Relaxed point defects in CdZnBe2Te4 (I-4)

Each is one defect in a periodic cell, named by the atoms that it adds and removes. Nearby atoms may have rearranged, and its site needn't be the most stable one. Unless it was free, the lattice is the bulk crystal's, which may come from another functional.

One Te vacancy (Be12Cd6Te23Zn6, charge +2), loosely relaxed in r2SCAN:
47
Lattice="3.0152 -9.0455 -5.894 3.0152 9.0455 -5.894 9.0455 -3.0152 5.894" pbc="T T T"
Zn 5.981 -3.068 -8.879
Te 7.49 -1.346 -7.483
Te 4.563 1.288 -7.479
Te 4.59 -4.752 -7.4
Be 5.728 -0.37 -6.275
Be 6.003 -6.037 -5.87
Cd 9.009 -3.054 -5.85
Cd 3.03 -2.994 -5.87
Cd 3.002 2.978 -5.859
Te 4.731 -7.484 -4.367
Te 13.343 -4.62 -4.382
Te 10.832 -1.508 -4.424
Te 4.751 4.588 -4.409
Te 7.307 -4.622 -4.333
Te 4.806 -1.359 -4.342
Be 6.009 -9.044 -2.991
Zn 3.018 -6.037 -2.997
Be 12.055 -3.081 -2.976
Be 6.041 -3.022 -2.984
Zn 2.98 0.033 -2.973
Zn 9.063 -6.056 -2.921
Zn 9.465 -0.331 -2.603
Be 5.729 3.423 -2.598
Te 4.416 -4.28 -1.556
Te 10.488 -10.326 -1.524
Te 7.596 -7.831 -1.523
Te 10.474 -4.297 -1.514
Te 1.595 -1.725 -1.536
Te 7.591 -1.735 -1.516
Te 4.439 1.744 -1.52
Te 10.502 1.754 -1.526
Te 7.64 4.306 -1.539
Cd 6.333 -5.755 -0.301
Be 9.087 -9.042 0.002
Be 3.03 -2.981 -0.004
Be 9.049 -3.015 0.026
Cd 6.046 0.037 0.034
Be 9.023 2.983 0.023
Cd 12.051 6.013 -0.003
Te 10.333 -7.596 1.528
Te 4.294 -1.559 1.516
Te 10.303 -1.553 1.545
Te 7.781 -4.432 1.596
Te 7.772 1.579 1.555
Be 9.09 -6.041 2.945
Zn 6.016 -2.953 2.939
Be 9.037 0.012 2.977

One Te vacancy (Be12Cd6Te23Zn6, charge -2), relaxed in r2SCAN:
47
Lattice="3.0152 -9.0455 -5.894 3.0152 9.0455 -5.894 9.0455 -3.0152 5.894" pbc="T T T"
Zn 6.191 -3.15 -8.948
Te 7.539 -1.356 -7.562
Te 4.573 1.287 -7.6
Te 4.652 -4.726 -7.441
Be 6.047 -0.027 -6.214
Be 6.072 -5.997 -5.878
Cd 3.07 -2.929 -5.904
Cd 9.106 -2.89 -5.799
Cd 7.3 1.686 -5.08
Te 4.807 -7.457 -4.379
Te 7.364 -4.553 -4.362
Te 13.469 -4.602 -4.368
Te 4.884 -1.346 -4.425
Te 4.981 4.364 -4.4
Te 10.8 -1.321 -4.339
Be 12.046 -2.977 -3.099
Zn 3.101 -5.919 -2.955
Zn 3.094 0.002 -2.981
Be 6.153 -9.018 -2.946
Zn 8.985 -6.099 -2.855
Be 6.041 -3.006 -2.91
Be 6.364 2.841 -2.698
Zn 8.037 1.065 -2.531
Te 10.543 -10.32 -1.58
Te 10.507 -4.267 -1.593
Te 1.658 -1.765 -1.569
Te 7.68 -1.61 -1.64
Te 10.516 1.786 -1.572
Te 4.517 1.738 -1.483
Te 7.513 -7.704 -1.401
Te 4.637 -4.414 -1.444
Te 7.71 4.42 -1.423
Be 9.044 -9.057 -0.068
Be 3.138 -3.108 -0.073
Cd 0.082 0.012 -0.055
Cd 12.095 -0.015 -0.081
Be 9.027 -3.015 -0.026
Be 9.164 3.065 0.017
Cd 6.08 -0.06 0.055
Te 7.692 -4.568 1.333
Te 10.381 -7.566 1.468
Te 4.335 -1.621 1.531
Te 10.373 -1.579 1.502
Te 7.808 1.611 1.537
Be 9.049 -5.943 2.835
Zn 6.187 -3.07 2.839
Be 9.099 0.009 2.922

One Te vacancy (Be12Cd6Te23Zn6, charge +1, atomic moments summing to 0.4 μB), relaxed in r2SCAN:
47
Lattice="3.0152 -9.0455 -5.894 3.0152 9.0455 -5.894 9.0455 -3.0152 5.894" pbc="T T T"
Zn 6.008 -3.046 -8.9
Te 7.509 -1.324 -7.492
Te 4.587 1.31 -7.474
Te 4.606 -4.743 -7.423
Be 5.798 -0.302 -6.228
Be 6.027 -6.029 -5.889
Cd 3.04 -2.984 -5.877
Cd 9.021 -3.03 -5.857
Cd 8.771 2.698 -5.564
Te 4.759 -7.468 -4.368
Te 13.348 -4.592 -4.397
Te 10.834 -1.47 -4.425
Te 4.762 4.589 -4.431
Te 7.315 -4.607 -4.348
Te 4.821 -1.367 -4.338
Be 6.075 -9.018 -2.973
Zn 3.07 -5.974 -2.96
Be 12.068 -3.045 -2.97
Zn 2.99 0.044 -2.986
Zn 9.018 -6.04 -2.885
Be 6.05 -3.049 -2.941
Zn 9.354 -0.174 -2.76
Be 5.8 3.383 -2.672
Te 1.619 -1.727 -1.558
Te 7.612 -1.695 -1.56
Te 10.492 -10.316 -1.546
Te 7.558 -7.742 -1.468
Te 4.533 -4.357 -1.46
Te 10.487 -4.284 -1.532
Te 4.47 1.749 -1.543
Te 10.519 1.776 -1.532
Te 7.647 4.33 -1.542
Be 9.074 -9.015 -0.04
Be 3.074 -3.004 -0.049
Be 9.018 -3.032 -0.017
Cd 0.024 0.004 -0.026
Cd 6.06 0.029 0.028
Cd 12.034 -0.041 0.021
Be 9.025 2.997 0.013
Te 10.346 -7.588 1.524
Te 7.719 -4.512 1.464
Te 4.317 -1.566 1.513
Te 10.286 -1.573 1.523
Te 7.761 1.601 1.561
Be 9.074 -5.985 2.902
Zn 6.089 -2.997 2.886
Be 9.043 0.017 2.956

One Te vacancy (Be12Cd6Te23Zn6, charge -3, atomic moments summing to 0.5 μB), loosely relaxed in r2SCAN:
47
Lattice="3.0152 -9.0455 -5.894 3.0152 9.0455 -5.894 9.0455 -3.0152 5.894" pbc="T T T"
Zn 6.15 -3.088 -8.991
Te 7.538 -1.347 -7.561
Te 4.568 1.269 -7.556
Te 4.648 -4.725 -7.457
Be 6.121 0.007 -6.165
Cd 3.062 3.032 -5.959
Be 6.06 -6.013 -5.912
Cd 3.098 -2.94 -5.886
Cd 9.104 -2.893 -5.809
Cd 7.209 1.768 -4.959
Te 4.798 -7.463 -4.386
Te 7.362 -4.587 -4.379
Te 13.42 -4.56 -4.376
Te 4.908 -1.361 -4.415
Te 4.906 4.483 -4.4
Te 10.783 -1.309 -4.334
Be 12.028 -2.953 -3.082
Be 6.161 -9.034 -2.96
Zn 3.121 0.026 -2.995
Zn 9 -6.122 -2.872
Zn 3.068 -5.953 -2.94
Be 6.039 -3.064 -2.894
Be 6.447 2.851 -2.779
Zn 7.946 1.069 -2.372
Te 10.547 -10.316 -1.579
Te 10.516 -4.301 -1.583
Te 7.696 -1.759 -1.615
Te 1.688 -1.747 -1.592
Te 10.541 1.782 -1.561
Te 4.516 1.783 -1.532
Te 7.519 -7.712 -1.414
Te 4.606 -4.445 -1.442
Te 7.715 4.43 -1.44
Be 9.043 -9.055 -0.06
Be 3.128 -3.088 -0.077
Cd 0.085 -0.003 -0.063
Cd 6.128 -0.032 -0.067
Be 9.019 -3.086 -0.009
Be 9.165 3.069 -0.003
Te 7.697 -4.602 1.364
Te 10.385 -7.569 1.471
Te 4.379 -1.591 1.49
Te 10.376 -1.586 1.484
Te 7.823 1.602 1.519
Zn 6.186 -3.069 2.835
Be 9.058 -5.955 2.867
Be 9.105 0.002 2.912

One Be vacancy (Be11Cd6Te24Zn6, charge -2), relaxed in r2SCAN:
47
Lattice="3.0152 -9.0455 -5.894 3.0152 9.0455 -5.894 9.0455 -3.0152 5.894" pbc="T T T"
Cd 6.025 -0.003 -11.779
Zn 6.103 -3.04 -8.924
Be 9.053 -0.027 -8.835
Zn 6.017 3.003 -8.791
Te 4.602 -4.745 -7.437
Te 7.502 -1.328 -7.427
Te 4.594 1.26 -7.382
Be 6.006 -6.104 -5.9
Cd 9.128 -3.088 -5.942
Cd 3.037 -3.013 -5.894
Be 6.115 -0.038 -5.887
Cd 3.059 3.099 -5.856
Be 5.955 6.045 -5.892
Cd 8.976 2.946 -5.829
Te 7.301 -4.589 -4.382
Te 10.802 -1.454 -4.365
Te 4.747 -1.439 -4.353
Te 4.796 4.608 -4.365
Te 4.718 -7.478 -4.321
Te 13.36 -4.586 -4.338
Te 7.27 1.396 -4.349
Zn 9.041 -6.032 -2.98
Zn 9.007 0.004 -3.048
Be 12.029 3.018 -2.96
Be 6.024 -3.025 -2.943
Be 12.083 -3.009 -2.939
Zn 3.022 0.049 -2.881
Zn 9.023 6 -2.86
Te 1.548 -1.721 -1.563
Te 10.469 1.721 -1.56
Te 7.64 4.252 -1.559
Te 10.507 -10.305 -1.539
Te 7.612 -7.759 -1.527
Te 4.446 -4.291 -1.51
Te 10.475 -4.29 -1.534
Te 7.598 -1.726 -1.529
Te 4.411 1.771 -1.54
Be 9.055 -9.05 -0.005
Be 9.026 -3.004 -0.002
Cd 5.95 0.05 -0.045
Be 9.062 3.081 -0.028
Te 10.332 -7.603 1.534
Te 7.741 -4.452 1.513
Te 4.305 -1.58 1.533
Te 10.331 -1.556 1.509
Te 7.765 1.585 1.493
Be 9.052 0.025 2.924

One interstitial Te atom (Be12Cd6Te25Zn6, charge -2), loosely relaxed in r2SCAN:
49
Lattice="3.0152 -9.0455 -5.894 3.0152 9.0455 -5.894 9.0455 -3.0152 5.894" pbc="T T T"
Zn 5.975 -3.156 -9.155
Be 9.026 -0.036 -8.81
Te 7.364 -1.365 -7.548
Te 4.671 -4.772 -7.425
Te 4.503 1.424 -7.434
Cd 8.995 -3.158 -6.134
Be 5.832 -0.115 -6.064
Be 6.045 -6.062 -5.86
Cd 14.997 -3.19 -5.773
Cd 3.327 2.928 -5.512
Cd 9.208 2.865 -5.488
Te 10.634 -1.491 -4.571
Te 7.067 1.275 -4.55
Te 4.752 -7.519 -4.359
Te 7.315 -4.576 -4.363
Te 4.689 -1.504 -4.385
Te 10.731 -7.429 -4.139
Te 5.203 4.497 -4.13
Te 13.077 -4.177 -3.975
Zn 8.839 -0.189 -3.301
Zn 3.102 -5.98 -2.915
Be 6.015 -3.04 -2.932
Zn 3.033 -0.07 -2.869
Zn 9.099 5.975 -2.853
Zn 8.95 -5.983 -2.834
Be 11.775 -2.664 -2.827
Te 10.163 1.923 -2.797
Be 6.255 2.821 -2.846
Te 7.571 -1.654 -1.558
Te 10.527 -10.372 -1.451
Te 7.568 -7.777 -1.471
Te 10.395 -4.175 -1.463
Te 1.645 -1.798 -1.484
Te 4.5 1.698 -1.478
Te 4.603 -4.376 -1.448
Te 7.778 4.139 -1.405
Cd 12.074 -6.019 -0.14
Be 9.053 -9.061 -0.007
Be 3.159 -3.1 0.044
Be 9.064 -2.793 -0.006
Cd 6.09 0.047 0.116
Te 11.172 2.318 0.213
Be 9.021 3.226 0.505
Te 10.457 -7.633 1.439
Te 7.889 -4.196 1.469
Te 4.375 -1.58 1.598
Te 10.387 -1.543 1.629
Be 9.18 -5.988 2.716
Be 9.07 -0.016 3.052

One interstitial Te atom (Be12Cd6Te25Zn6, charge -1, atomic moments summing to 0.6 μB), loosely relaxed in r2SCAN:
49
Lattice="3.0152 -9.0455 -5.894 3.0152 9.0455 -5.894 9.0455 -3.0152 5.894" pbc="T T T"
Zn 5.98 -3.096 -9.093
Be 9.039 -0.029 -8.806
Te 7.4 -1.333 -7.501
Te 4.661 -4.771 -7.449
Te 4.55 1.416 -7.404
Cd 9.007 -3.114 -6.056
Be 5.925 -0.048 -6.011
Be 6.046 -6.046 -5.87
Be 6.117 5.972 -5.852
Cd 15.025 -3.123 -5.816
Cd 9.066 3.003 -5.731
Cd 3.304 2.814 -5.439
Te 10.717 -1.501 -4.51
Te 7.185 1.356 -4.487
Te 4.765 -7.512 -4.363
Te 4.722 -1.453 -4.386
Te 7.304 -4.572 -4.349
Te 5.119 4.522 -4.142
Te 13.175 -4.242 -4.025
Zn 8.913 -0.202 -3.244
Zn 3.083 -6.005 -2.955
Be 6.026 -3.001 -2.949
Zn 9.08 5.964 -2.873
Zn 8.949 -5.989 -2.832
Be 11.88 -2.737 -2.798
Zn 3.026 -0.082 -2.847
Be 6.223 2.872 -2.815
Te 10.224 1.898 -2.631
Te 7.585 -1.661 -1.551
Te 10.501 -10.369 -1.477
Te 7.561 -7.77 -1.457
Te 4.523 -4.312 -1.513
Te 10.428 -4.201 -1.474
Te 1.593 -1.805 -1.489
Te 4.487 1.699 -1.475
Te 7.75 4.173 -1.387
Cd 12.121 -6.002 -0.126
Be 9.057 -9.06 -0.01
Be 9.049 -2.858 -0.025
Cd 6.073 0.031 0.1
Te 11.084 2.183 0.11
Be 8.986 3.195 0.502
Te 10.469 -7.631 1.407
Te 7.829 -4.292 1.425
Te 4.356 -1.589 1.588
Te 10.329 -1.614 1.655
Te 7.682 1.601 1.747
Be 9.198 -5.997 2.671
Be 9.046 -0.015 3.037

One interstitial Cd atom (Be12Cd7Te24Zn6, charge +2), relaxed in r2SCAN:
49
Lattice="3.0152 -9.0455 -5.894 3.0152 9.0455 -5.894 9.0455 -3.0152 5.894" pbc="T T T"
Zn 6.137 -2.867 -8.688
Te 4.698 1.192 -7.518
Te 7.56 -1.225 -7.35
Te 4.562 -4.707 -7.329
Cd 3.152 2.837 -6.081
Be 6.057 -6.049 -5.864
Be 6.055 -0.004 -5.858
Be 12.043 0.022 -5.874
Cd 9.068 -3.042 -5.832
Te 4.749 -7.451 -4.356
Te 7.281 -4.565 -4.351
Te 13.335 -4.533 -4.4
Te 4.754 -1.42 -4.356
Te 7.31 1.464 -4.356
Te 4.717 4.602 -4.375
Te 10.777 -1.426 -4.347
Be 6.052 -9.004 -2.955
Zn 3.046 -5.97 -2.962
Zn 8.988 -0.043 -2.958
Zn 8.956 -5.953 -2.859
Be 5.995 -3.01 -2.936
Be 12.008 -3.002 -2.928
Zn 3.052 0.006 -2.924
Be 6.012 2.995 -2.937
Te 10.471 1.728 -1.554
Te 7.573 4.329 -1.569
Te 10.436 -10.34 -1.491
Te 7.602 -7.752 -1.505
Te 4.443 -4.282 -1.507
Te 10.466 -4.261 -1.513
Te 1.577 -1.717 -1.549
Te 7.583 -1.745 -1.531
Te 4.442 1.758 -1.524
Be 8.946 3.062 -0.059
Cd 6.024 -6.011 0.01
Be 3.003 -2.979 -0.03
Be 8.998 -3.008 -0.016
Cd 5.967 -0.055 -0.038
Cd 0.057 0.042 -0.031
Cd 11.986 -5.946 0.084
Te 10.311 -7.597 1.55
Te 7.76 -4.436 1.54
Te 4.258 -1.574 1.545
Te 10.308 -1.565 1.548
Cd 10.637 1.504 1.479
Te 7.642 1.597 1.54
Be 9.068 -5.991 2.93
Zn 6.018 -2.997 2.92
Be 8.942 -0.029 3.025

One interstitial Zn atom (Be12Cd6Te24Zn7, charge +2), relaxed in r2SCAN:
49
Lattice="3.0152 -9.0455 -5.894 3.0152 9.0455 -5.894 9.0455 -3.0152 5.894" pbc="T T T"
Zn 6.044 -3.043 -8.856
Zn 6.008 2.965 -8.862
Be 8.974 -0.01 -8.821
Te 4.621 -4.746 -7.409
Te 7.452 -1.306 -7.435
Te 4.593 1.263 -7.439
Be 6.048 -6.044 -5.912
Cd 3.038 -3.03 -5.879
Cd 9.042 -3.009 -5.897
Be 6.019 -0.02 -5.927
Cd 3.03 3.008 -5.912
Be 12.064 -0.02 -5.823
Cd 8.93 3.142 -5.769
Cd 3.14 8.852 -5.756
Te 4.765 -7.475 -4.382
Te 7.315 -4.595 -4.387
Te 13.3 -4.64 -4.36
Te 10.776 -1.461 -4.357
Te 4.767 -1.444 -4.381
Te 7.308 1.395 -4.38
Te 4.776 4.597 -4.4
Zn 9.063 -9.069 -3.207
Be 6.041 -3.016 -2.987
Zn 3.037 -0.006 -2.998
Zn 9.059 -0.007 -2.956
Be 6.039 2.994 -3
Zn 9.037 -5.903 -2.913
Be 12.059 -3.017 -2.948
Zn 9.067 5.922 -2.918
Te 4.462 -4.322 -1.61
Te 1.599 -1.751 -1.594
Te 7.639 -1.773 -1.56
Te 4.444 1.747 -1.572
Te 10.503 1.722 -1.563
Te 7.577 -7.743 -1.465
Te 10.519 -4.285 -1.5
Te 7.574 4.277 -1.544
Te 10.547 -10.38 -1.449
Be 2.975 -3.118 -0.152
Cd 6.043 -0.002 -0.198
Be 9.102 3.059 -0.132
Be 9.069 -3.003 -0.006
Te 10.344 -7.615 1.523
Te 7.804 -4.448 1.524
Te 4.28 -1.611 1.522
Te 10.337 -1.569 1.523
Te 7.79 1.596 1.552
Be 9.055 -6.061 2.92
Be 9.141 -0.01 2.975

Te in place of one Cd atom (Be12Cd5Te25Zn6, charge +2), loosely relaxed in r2SCAN:
48
Lattice="3.0152 -9.0455 -5.894 3.0152 9.0455 -5.894 9.0455 -3.0152 5.894" pbc="T T T"
Zn 6.115 -3.068 -8.802
Be 9.074 -0.057 -8.824
Zn 5.947 3.056 -8.779
Te 4.594 -4.746 -7.429
Te 7.477 -1.283 -7.434
Te 4.588 1.263 -7.432
Be 6.068 -6.002 -5.969
Cd 3.017 -2.998 -5.895
Cd 9.035 -3.038 -5.901
Be 6.035 -0.008 -5.911
Cd 9.044 3.005 -5.869
Be 11.994 0.032 -5.844
Be 6.081 5.976 -5.834
Te 7.291 -4.607 -4.351
Te 10.756 -1.453 -4.373
Te 4.764 -1.441 -4.38
Te 7.311 1.423 -4.381
Te 4.761 4.558 -4.374
Te 4.805 -7.387 -4.318
Te 13.272 -4.692 -4.315
Zn 9.059 -6.008 -2.952
Be 6.025 -3.005 -2.951
Zn 9.018 -0.021 -2.958
Zn 3.079 0.05 -3.002
Be 6.048 2.993 -2.973
Be 12.027 2.984 -2.974
Zn 9.015 5.977 -2.984
Be 12.025 -2.976 -2.933
Te 10.36 -10.19 -1.601
Te 7.605 -7.754 -1.557
Te 1.721 -1.848 -1.585
Te 10.491 1.71 -1.558
Te 4.458 -4.304 -1.539
Te 10.478 -4.286 -1.533
Te 7.608 -1.75 -1.531
Te 4.477 1.74 -1.54
Te 7.597 4.288 -1.548
Be 9.035 2.978 -0.099
Be 9.041 -3.009 -0.002
Cd 6.061 0.004 -0.013
Cd 12.049 -0.015 0
Te 10.319 -7.6 1.513
Te 7.776 -4.455 1.533
Te 4.314 -1.571 1.518
Te 10.323 -1.581 1.546
Te 7.789 1.608 1.527
Be 9.089 0.036 2.911
Te 9.05 -3.021 5.865

Te in place of one Be atom (Be11Cd6Te25Zn6, charge +2), loosely relaxed in r2SCAN:
48
Lattice="3.0152 -9.0455 -5.894 3.0152 9.0455 -5.894 9.0455 -3.0152 5.894" pbc="T T T"
Zn 5.948 -2.966 -8.768
Zn 5.983 3.03 -8.835
Te 7.5 -1.314 -7.465
Te 4.62 -4.762 -7.407
Te 4.599 1.265 -7.432
Be 5.986 -0.093 -5.987
Cd 3.018 -9.028 -5.877
Be 5.946 -6.01 -5.796
Cd 8.95 -2.936 -5.747
Te 7.577 1.206 -4.637
Te 4.492 4.833 -4.645
Te 4.76 -1.442 -4.376
Te 10.837 -1.449 -4.354
Te 4.708 -7.473 -4.299
Te 7.298 -4.614 -4.328
Te 13.351 -4.561 -4.338
Zn 2.931 -0.088 -3.061
Be 6.048 -9.034 -2.952
Be 6.017 -3.017 -2.957
Te 6.031 2.982 -2.952
Be 12.036 2.998 -2.975
Zn 9.072 -6.032 -2.938
Be 12.054 -3.032 -2.928
Zn 9.126 -0.108 -2.892
Te 7.642 -7.787 -1.558
Te 4.428 -4.275 -1.556
Te 1.52 -1.723 -1.566
Te 10.427 1.755 -1.579
Te 10.533 -10.283 -1.515
Te 10.485 -4.299 -1.527
Te 7.611 -1.766 -1.543
Te 4.201 1.436 -1.253
Te 7.834 4.553 -1.283
Cd 6.135 -5.928 -0.141
Be 3.054 -2.92 -0.103
Cd 11.949 -0.08 -0.126
Be 9.061 -9.037 -0.007
Cd 12.053 -6.041 0.004
Be 9.052 -3.029 -0.013
Cd 6.15 -0.109 0.124
Be 9.125 2.974 0.077
Te 10.31 -7.6 1.53
Te 7.77 -4.447 1.523
Te 10.306 -1.567 1.52
Te 4.276 -1.607 1.558
Te 7.8 1.586 1.551
Zn 6.146 -2.906 2.89
Be 9.076 0.019 2.957

Cd in place of one Te atom (Be12Cd7Te23Zn6, charge +2), relaxed in r2SCAN:
48
Lattice="3.0152 -9.0455 -5.894 3.0152 9.0455 -5.894 9.0455 -3.0152 5.894" pbc="T T T"
Zn 5.995 -3.042 -8.866
Te 7.519 -1.329 -7.482
Te 4.585 1.304 -7.469
Te 4.61 -4.755 -7.415
Be 5.815 -0.298 -6.213
Be 6.025 -6.028 -5.882
Cd 9.016 -3.04 -5.844
Te 4.753 -7.481 -4.384
Te 13.346 -4.596 -4.385
Te 10.824 -1.476 -4.411
Te 4.761 4.588 -4.418
Te 7.318 -4.62 -4.344
Te 4.802 -1.387 -4.348
Cd 7.203 1.384 -4.273
Be 6.039 -9.037 -2.994
Zn 3.043 -6.025 -2.999
Be 12.059 -3.062 -2.953
Be 6.061 -3.037 -2.968
Zn 2.984 0.028 -2.974
Zn 9.049 -6.053 -2.918
Zn 9.343 -0.202 -2.729
Be 5.832 3.338 -2.697
Te 10.491 -10.321 -1.529
Te 7.594 -7.809 -1.513
Te 4.451 -4.308 -1.533
Te 10.474 -4.292 -1.523
Te 1.603 -1.729 -1.547
Te 7.59 -1.711 -1.537
Te 4.472 1.737 -1.548
Te 10.504 1.766 -1.53
Te 7.646 4.326 -1.532
Cd 6.131 -5.967 -0.084
Be 9.084 -9.039 -0.009
Cd 12.062 -6.028 -0.006
Be 3.041 -2.993 -0.024
Be 9.042 -3.019 0
Cd 6.044 0.03 0.041
Cd 12.033 -0.041 0.023
Be 9.026 2.997 0.024
Te 10.338 -7.597 1.529
Te 4.301 -1.565 1.509
Te 10.293 -1.57 1.539
Te 7.754 -4.451 1.553
Te 7.769 1.585 1.557
Be 9.083 -6.022 2.931
Zn 6.036 -2.957 2.928
Be 9.039 0.012 2.967
Cd 9.053 -3.023 5.877

Cd in place of one Te atom (Be12Cd7Te23Zn6, charge -2), relaxed in r2SCAN:
48
Lattice="3.0152 -9.0455 -5.894 3.0152 9.0455 -5.894 9.0455 -3.0152 5.894" pbc="T T T"
Zn 5.996 -3.038 -8.879
Zn 6.015 3.099 -8.754
Te 7.48 -1.345 -7.511
Te 4.517 1.289 -7.498
Te 4.555 -4.707 -7.361
Be 6.189 0.224 -6.156
Cd 8.346 1.668 -5.939
Cd 3.029 2.989 -5.85
Be 6.083 5.943 -5.893
Cd 9.059 -2.967 -5.83
Cd 3.079 -2.871 -5.804
Be 5.899 -5.995 -5.735
Te 13.323 -4.594 -4.366
Te 10.847 -1.423 -4.368
Te 4.69 -7.489 -4.259
Te 7.285 -4.543 -4.303
Te 4.913 -1.269 -4.32
Te 4.72 4.589 -4.313
Cd 6.724 1.342 -3.871
Zn 9.148 0.503 -3.39
Be 6.1 -9.119 -2.985
Be 12.031 -3.017 -2.989
Zn 9.1 5.893 -3.004
Zn 9.033 -6.002 -2.919
Zn 3.061 0.059 -2.882
Be 6.033 -2.998 -2.798
Be 5.805 3.093 -2.688
Te 10.53 -10.402 -1.551
Te 7.664 -7.829 -1.553
Te 7.695 -1.671 -1.568
Te 10.472 -4.268 -1.507
Te 1.658 -1.763 -1.54
Te 10.578 1.78 -1.467
Te 7.574 4.308 -1.462
Te 4.564 -4.438 -1.376
Te 4.306 1.803 -1.301
Be 9.125 -9.1 -0.03
Cd 0.058 -0.052 0.007
Cd 6.069 -0.015 -0.039
Be 9.058 3.009 -0.002
Be 8.942 -3.046 0.052
Te 7.646 -4.635 1.402
Te 10.364 -7.563 1.516
Te 4.351 -1.635 1.504
Te 10.32 -1.596 1.564
Te 7.771 1.583 1.555
Be 9.03 -5.964 2.928
Be 9.054 -0.005 2.975

Cd in place of one Te atom (Be12Cd7Te23Zn6, charge -4), relaxed in r2SCAN:
48
Lattice="3.0152 -9.0455 -5.894 3.0152 9.0455 -5.894 9.0455 -3.0152 5.894" pbc="T T T"
Zn 6.063 -2.95 -8.901
Zn 6.007 3.038 -8.72
Te 7.502 -1.294 -7.463
Te 4.544 1.2 -7.489
Te 4.59 -4.711 -7.437
Be 6.05 -0.016 -6.022
Cd 9.083 -2.985 -5.857
Be 12.062 -0.049 -5.936
Cd 3.141 3.027 -5.879
Be 5.947 -6.028 -5.838
Cd 3.008 -3.026 -5.761
Cd 8.804 2.516 -5.342
Te 7.29 -4.584 -4.365
Te 13.337 -4.564 -4.403
Te 4.81 -1.423 -4.406
Te 10.794 -1.411 -4.379
Te 4.707 -7.467 -4.303
Cd 6.63 1.411 -4.294
Te 4.779 4.687 -4.337
Zn 8.771 0.425 -3.385
Zn 9.047 -6.079 -2.982
Be 12.021 -2.988 -3.042
Zn 3.125 0.047 -2.959
Be 6.098 -9.048 -2.939
Be 6.011 -3.032 -2.881
Be 12.069 3.022 -2.898
Be 6.002 3.106 -2.872
Te 10.539 -10.333 -1.569
Te 10.51 -4.348 -1.565
Te 7.686 -1.814 -1.551
Te 7.634 -7.743 -1.529
Te 4.545 -4.372 -1.455
Te 1.673 -1.725 -1.546
Te 10.558 1.72 -1.501
Te 7.636 4.329 -1.507
Te 4.411 1.826 -1.435
Cd 6.128 -0.003 -0.156
Be 9.046 -3.089 0.002
Be 3.104 -3.029 -0.022
Cd 0.051 -0.019 -0.027
Be 9.127 3.008 -0.048
Te 7.828 -4.512 1.512
Te 10.387 -1.585 1.5
Te 4.377 -1.543 1.496
Te 7.831 1.561 1.476
Te 10.285 -7.655 1.562
Zn 6.096 -3.077 2.886
Be 9.113 -0.004 2.906

Cd in place of one Te atom (Be12Cd7Te23Zn6, charge +1, atomic moments summing to 0.4 μB), relaxed in r2SCAN:
48
Lattice="3.0152 -9.0455 -5.894 3.0152 9.0455 -5.894 9.0455 -3.0152 5.894" pbc="T T T"
Zn 6.022 -3.085 -8.901
Te 7.505 -1.364 -7.543
Te 4.583 1.291 -7.472
Te 4.599 -4.746 -7.414
Be 6.05 -0.102 -6.159
Cd 9.003 2.932 -5.951
Be 6.01 -6.017 -5.87
Cd 3.067 -2.958 -5.889
Cd 9.016 -2.995 -5.857
Te 4.751 -7.48 -4.375
Te 13.354 -4.588 -4.364
Te 10.796 -1.424 -4.386
Te 4.852 -1.336 -4.375
Te 4.798 4.516 -4.385
Te 7.314 -4.591 -4.348
Cd 7.032 1.419 -4.326
Be 6.043 -9.072 -3.003
Zn 3.01 -6.034 -2.999
Be 6.052 -3.006 -2.97
Be 12.054 -3.028 -2.952
Zn 3.033 0.027 -2.95
Zn 9.042 -6.035 -2.931
Zn 9.259 -0.1 -2.751
Be 6.007 3.154 -2.728
Te 1.602 -1.74 -1.553
Te 10.49 -10.338 -1.531
Te 7.599 -7.812 -1.542
Te 4.45 -4.313 -1.549
Te 10.476 -4.285 -1.527
Te 7.592 -1.699 -1.533
Te 4.448 1.762 -1.499
Te 10.515 1.779 -1.505
Te 7.638 4.355 -1.455
Be 9.075 -9.037 -0.02
Be 3.022 -3.043 -0.02
Be 9.026 -3.032 0.001
Cd 12.044 -0.055 0.03
Cd 0.014 -0.014 -0.012
Cd 6.023 0.031 0.042
Be 9.042 3.027 0.037
Te 10.346 -7.573 1.499
Te 7.7 -4.497 1.507
Te 4.302 -1.602 1.504
Te 10.294 -1.596 1.554
Te 7.774 1.584 1.555
Be 9.064 -6.016 2.915
Zn 6.029 -3.006 2.949
Be 9.038 0.005 2.972

Cd in place of one Te atom (Be12Cd7Te23Zn6, charge -1, atomic moments summing to 0.5 μB), relaxed in r2SCAN:
48
Lattice="3.0152 -9.0455 -5.894 3.0152 9.0455 -5.894 9.0455 -3.0152 5.894" pbc="T T T"
Zn 6.019 -3.061 -8.909
Te 7.498 -1.353 -7.532
Te 4.543 1.308 -7.516
Te 4.589 -4.717 -7.372
Cd 8.04 2.055 -6.3
Be 6.233 0.203 -6.168
Be 6.044 5.981 -5.909
Be 5.973 -5.998 -5.79
Cd 9.057 -2.964 -5.836
Cd 3.139 -2.864 -5.811
Cd 3.009 2.953 -5.836
Te 13.336 -4.584 -4.365
Te 4.715 -7.48 -4.319
Te 7.32 -4.556 -4.308
Te 10.793 -1.399 -4.332
Te 4.978 -1.21 -4.341
Te 4.764 4.544 -4.35
Cd 7.062 1.305 -3.85
Be 6.1 -9.105 -2.994
Zn 2.965 -5.941 -2.986
Be 12.025 -3.015 -2.971
Zn 9.03 -6.026 -2.868
Be 6.08 -2.978 -2.874
Zn 3.067 0.044 -2.888
Zn 9.05 0.04 -2.877
Be 5.932 3.127 -2.719
Te 10.468 -10.35 -1.534
Te 7.571 -7.776 -1.509
Te 4.49 -4.328 -1.511
Te 10.491 -4.282 -1.483
Te 1.61 -1.748 -1.543
Te 10.553 1.742 -1.454
Te 7.618 4.333 -1.452
Te 7.666 -1.792 -1.416
Te 4.404 1.791 -1.381
Be 9.044 -9.043 -0.014
Cd 0.017 -0.014 -0.019
Cd 6.065 -0.007 0.02
Be 9.057 3.002 0.023
Be 8.975 -3.147 0.137
Te 7.594 -4.677 1.43
Te 10.339 -7.527 1.472
Te 4.331 -1.628 1.502
Te 10.307 -1.617 1.598
Te 7.768 1.587 1.582
Be 9.001 -5.994 2.92
Zn 6.09 -3.11 2.888
Be 9.041 -0.001 2.998
